Relaxed structures: Tl(0001) on Ti-ended Ti2AlC(0001) (211 MAX structure)

The metal film is strained to fit the substrate, and the learned potential PET-MAD placed it. DFT then relaxed the substrate's upper half and the film's two nearest planes, with the rest of the film rigid.

The strained film alone (28 Tl atoms), relaxed in r2SCAN+rVV10:
28
Lattice="-4.5741 7.9226 0 -9.1483 0 0 0 0 33.3439" pbc="T T F"
Tl -8.84 0.634 19.704
Tl -5.593 1.755 19.712
Tl -2.334 2.881 19.72
Tl -8.209 4.032 19.718
Tl -4.94 5.163 19.724
Tl -10.823 6.279 19.712
Tl -7.545 7.438 19.716
Tl -6.964 0.26 22.407
Tl -3.708 1.397 22.41
Tl -9.575 2.521 22.4
Tl -6.314 3.659 22.405
Tl -3.04 4.788 22.4
Tl -8.926 5.925 22.407
Tl -5.658 7.057 22.405
Tl -8.963 0.639 24.968
Tl -5.696 1.771 24.968
Tl -2.428 2.903 24.968
Tl -8.309 4.034 24.968
Tl -5.042 5.166 24.968
Tl -10.923 6.298 24.968
Tl -7.656 7.43 24.968
Tl -7.003 0.262 27.726
Tl -3.735 1.394 27.726
Tl -9.616 2.525 27.726
Tl -6.349 3.657 27.726
Tl -3.082 4.789 27.726
Tl -8.963 5.921 27.726
Tl -5.696 7.053 27.726

The substrate's slab alone (18 Al, 18 C and 36 Ti atoms), relaxed in r2SCAN+rVV10:
72
Lattice="-4.5741 7.9226 0 -9.1483 0 0 0 0 33.3439" pbc="T T F"
Al -9.149 1.76 5.5
Al -6.099 1.76 5.5
Al -3.05 1.76 5.5
Al -10.673 4.401 5.5
Al -7.624 4.401 5.5
Al -4.574 4.401 5.5
Al -12.198 7.042 5.5
Al -9.149 7.042 5.5
Al -6.099 7.042 5.5
Ti -7.624 0.88 7.73
Ti -4.575 0.88 7.73
Ti -1.525 0.88 7.73
Ti -9.149 3.521 7.73
Ti -6.099 3.521 7.73
Ti -3.05 3.521 7.73
Ti -10.674 6.162 7.73
Ti -7.624 6.162 7.73
Ti -4.575 6.162 7.73
C -6.099 0 8.892
C -3.05 0 8.892
C 0 0 8.892
C -7.624 2.641 8.892
C -4.574 2.641 8.892
C -1.525 2.641 8.892
C -9.149 5.282 8.892
C -6.099 5.282 8.892
C -3.05 5.282 8.892
Ti -9.148 1.76 10.03
Ti -6.099 1.76 10.03
Ti -3.049 1.76 10.03
Ti -10.673 4.401 10.03
Ti -7.623 4.401 10.03
Ti -4.574 4.401 10.03
Ti -12.198 7.042 10.03
Ti -9.148 7.042 10.03
Ti -6.099 7.042 10.03
Al -7.623 0.88 12.305
Al -4.574 0.88 12.305
Al -1.525 0.88 12.305
Al -9.148 3.521 12.305
Al -6.099 3.521 12.305
Al -3.049 3.521 12.305
Al -10.673 6.162 12.305
Al -7.623 6.162 12.305
Al -4.574 6.162 12.305
Ti -9.149 1.761 14.572
Ti -6.099 1.761 14.572
Ti -3.05 1.761 14.572
Ti -10.674 4.402 14.572
Ti -7.624 4.402 14.572
Ti -4.575 4.402 14.572
Ti -12.198 7.043 14.572
Ti -9.149 7.043 14.572
Ti -6.099 7.043 14.572
C -6.099 0 15.747
C -3.05 0 15.747
C -0.001 0 15.747
C -7.624 2.641 15.747
C -4.575 2.641 15.747
C -1.525 2.641 15.747
C -9.149 5.282 15.747
C -6.099 5.282 15.747
C -3.05 5.282 15.747
Ti -7.624 0.88 16.864
Ti -4.575 0.88 16.864
Ti -1.525 0.88 16.864
Ti -9.149 3.521 16.864
Ti -6.099 3.521 16.864
Ti -3.05 3.521 16.864
Ti -10.674 6.162 16.864
Ti -7.624 6.162 16.864
Ti -4.575 6.162 16.864

The strained film alone (28 Tl atoms), relaxed in r2SCAN+rVV10:
28
Lattice="-4.5741 7.9226 0 -9.1483 0 0 0 0 33.3439" pbc="T T F"
Tl -8.668 0.549 19.387
Tl -5.401 1.68 19.387
Tl -2.133 2.812 19.387
Tl -8.014 3.944 19.387
Tl -4.747 5.076 19.387
Tl -10.628 6.208 19.387
Tl -7.361 7.339 19.387
Tl -6.707 0.172 22.089
Tl -3.44 1.304 22.089
Tl -9.321 2.436 22.089
Tl -6.054 3.568 22.089
Tl -2.786 4.7 22.089
Tl -8.668 5.831 22.089
Tl -5.4 6.963 22.089
Tl -8.667 0.55 24.68
Tl -5.4 1.682 24.68
Tl -2.133 2.813 24.68
Tl -8.014 3.945 24.68
Tl -4.747 5.077 24.68
Tl -10.628 6.209 24.68
Tl -7.36 7.341 24.68
Tl -6.707 0.173 27.438
Tl -3.44 1.304 27.438
Tl -9.321 2.436 27.438
Tl -6.054 3.568 27.438
Tl -2.786 4.7 27.438
Tl -8.667 5.832 27.438
Tl -5.4 6.963 27.438
